Relaxed crystal structures

In24Al12ON36 (P1), no spin, relaxed in r2SCAN:
{"group": "P1", "cell": {"a": 10.227, "b": 10.264, "c": 10.885, "alpha": 89.9, "beta": 89.89, "gamma": 120.14}, "sites": [["In", "1a", 0.2198, 0.1157, 0], ["In", "1a", 0.5642, 0.7907, -0.0088], ["In", "1a", 0.8925, 0.4563, -0.0097], ["In", "1a", 0.2279, 0.1221, 0.5], ["In", "1a", 0.5622, 0.79, 0.488], ["In", "1a", 0.8931, 0.4563, 0.4894], ["In", "1a", 0.9044, 0.1246, -0.0101], ["In", "1a", 0.2418, 0.7869, -0.0171], ["In", "1a", 0.5651, 0.4532, -0.0102], ["In", "1a", 0.9053, 0.1247, 0.492], ["In", "1a", 0.2374, 0.7896, 0.4922], ["In", "1a", 0.5684, 0.4549, 0.4923], ["In", "1a", 0.7956, 0.8967, 0.2405], ["In", "1a", 0.1211, 0.5555, 0.2384], ["In", "1a", 0.4701, 0.232, 0.24], ["In", "1a", 0.7875, 0.893, 0.7388], ["In", "1a", 0.1192, 0.5566, 0.7388], ["In", "1a", 0.4521, 0.2232, 0.7444], ["In", "1a", 0.0913, 0.8425, 0.2255], ["In", "1a", 0.4451, 0.5591, 0.2408], ["In", "1a", 0.7813, 0.2255, 0.2407], ["In", "1a", 0.11, 0.8908, 0.7432], ["In", "1a", 0.4453, 0.5598, 0.7397], ["In", "1a", 0.7776, 0.2257, 0.7406], ["Al", "1a", 0.1227, 0.2411, 0.2375], ["Al", "1a", 0.4574, 0.9015, 0.2383], ["Al", "1a", 0.7821, 0.5644, 0.239], ["Al", "1a", 0.1212, 0.2352, 0.7414], ["Al", "1a", 0.4558, 0.9014, 0.7375], ["Al", "1a", 0.7854, 0.5663, 0.738], ["Al", "1a", 0.8935, 0.7789, 0.4891], ["Al", "1a", 0.2268, 0.4476, 0.4891], ["Al", "1a", 0.5617, 0.1135, 0.4902], ["Al", "1a", 0.8894, 0.7749, 0.9844], ["Al", "1a", 0.2277, 0.449, 0.9873], ["Al", "1a", 0.5599, 0.1123, 0.9893], ["N", "1a", 0.1305, 0.2592, 0.0622], ["N", "1a", 0.4645, 0.9187, 0.0637], ["N", "1a", 0.7923, 0.5832, 0.0639], ["N", "1a", 0.1314, 0.2548, 0.567], ["N", "1a", 0.4656, 0.9193, 0.5631], ["N", "1a", 0.7962, 0.5852, 0.5639], ["N", "1a", 0.8789, 0.7555, 0.3149], ["N", "1a", 0.2173, 0.4343, 0.3145], ["N", "1a", 0.554, 0.0942, 0.3151], ["N", "1a", 0.8798, 0.7595, 0.8108], ["N", "1a", 0.2183, 0.4301, 0.8134], ["N", "1a", 0.5504, 0.0937, 0.8148], ["N", "1a", 0.2541, 0.1794, 0.3077], ["N", "1a", 0.5569, 0.7968, 0.2885], ["N", "1a", 0.8848, 0.4624, 0.289], ["N", "1a", 0.2161, 0.1263, 0.795], ["N", "1a", 0.5526, 0.7953, 0.791], ["N", "1a", 0.8841, 0.4614, 0.7907], ["N", "1a", 0.9192, 0.1322, 0.293], ["N", "1a", 0.2536, 0.7919, 0.2923], ["N", "1a", 0.5831, 0.4639, 0.2931], ["N", "1a", 0.9154, 0.1285, 0.7903], ["N", "1a", 0.2502, 0.7936, 0.7847], ["N", "1a", 0.5809, 0.4601, 0.7905], ["N", "1a", 0.8002, 0.8879, 0.0403], ["N", "1a", 0.1286, 0.5536, 0.0388], ["N", "1a", 0.4598, 0.2166, 0.0416], ["N", "1a", 0.7974, 0.8872, 0.5391], ["N", "1a", 0.128, 0.5529, 0.5401], ["N", "1a", 0.4645, 0.2194, 0.5445], ["N", "1a", 0.0942, 0.8711, 0.0283], ["N", "1a", 0.4319, 0.5546, 0.0406], ["N", "1a", 0.7644, 0.2197, 0.0409], ["N", "1a", 0.0979, 0.8854, 0.5408], ["N", "1a", 0.4318, 0.5542, 0.5399], ["N", "1a", 0.766, 0.2206, 0.5409], ["O", "1a", 0.147, 0.0639, 0.2192]]}

In16ON16 (P1), no spin, relaxed in r2SCAN:
{"group": "P1", "cell": {"a": 7.207, "b": 7.198, "c": 11.443, "alpha": 90.46, "beta": 89.65, "gamma": 120.78}, "sites": [["In", "1a", 0.1667, 0.3333, 0.99], ["In", "1a", 0.667, 0.3353, -0.0039], ["In", "1a", 0.1684, 0.8357, -0.0037], ["In", "1a", 0.666, 0.8362, -0.0028], ["In", "1a", 0.168, 0.3259, 0.4877], ["In", "1a", 0.674, 0.3388, 0.5061], ["In", "1a", 0.165, 0.824, 0.5042], ["In", "1a", 0.6663, 0.8331, 0.4991], ["In", "1a", 0.3645, 0.1431, 0.2642], ["In", "1a", 0.8163, 0.1684, 0.2516], ["In", "1a", 0.3387, 0.6854, 0.2489], ["In", "1a", 0.8362, 0.6775, 0.2494], ["In", "1a", 0.3324, 0.1676, 0.7452], ["In", "1a", 0.8349, 0.1677, 0.7458], ["In", "1a", 0.3328, 0.6641, 0.7464], ["In", "1a", 0.833, 0.6698, 0.7515], ["N", "1a", 0.1306, 0.3805, 0.1726], ["N", "1a", 0.6669, 0.3454, 0.1865], ["N", "1a", 0.1657, 0.8374, 0.1861], ["N", "1a", 0.6692, 0.8403, 0.1883], ["N", "1a", 0.1675, 0.3311, 0.6835], ["N", "1a", 0.6701, 0.336, 0.6945], ["N", "1a", 0.1659, 0.8293, 0.6931], ["N", "1a", 0.6675, 0.8318, 0.689], ["N", "1a", 0.3427, 0.1569, 0.4521], ["N", "1a", 0.8262, 0.1667, 0.4418], ["N", "1a", 0.3338, 0.6662, 0.4382], ["N", "1a", 0.8343, 0.669, 0.4398], ["N", "1a", 0.3333, 0.1688, 0.9369], ["N", "1a", 0.8306, 0.168, 0.9358], ["N", "1a", 0.3336, 0.6698, 0.9364], ["N", "1a", 0.8331, 0.6708, 0.9414], ["O", "1a", 0.1656, 0.2644, 0.2719]]}
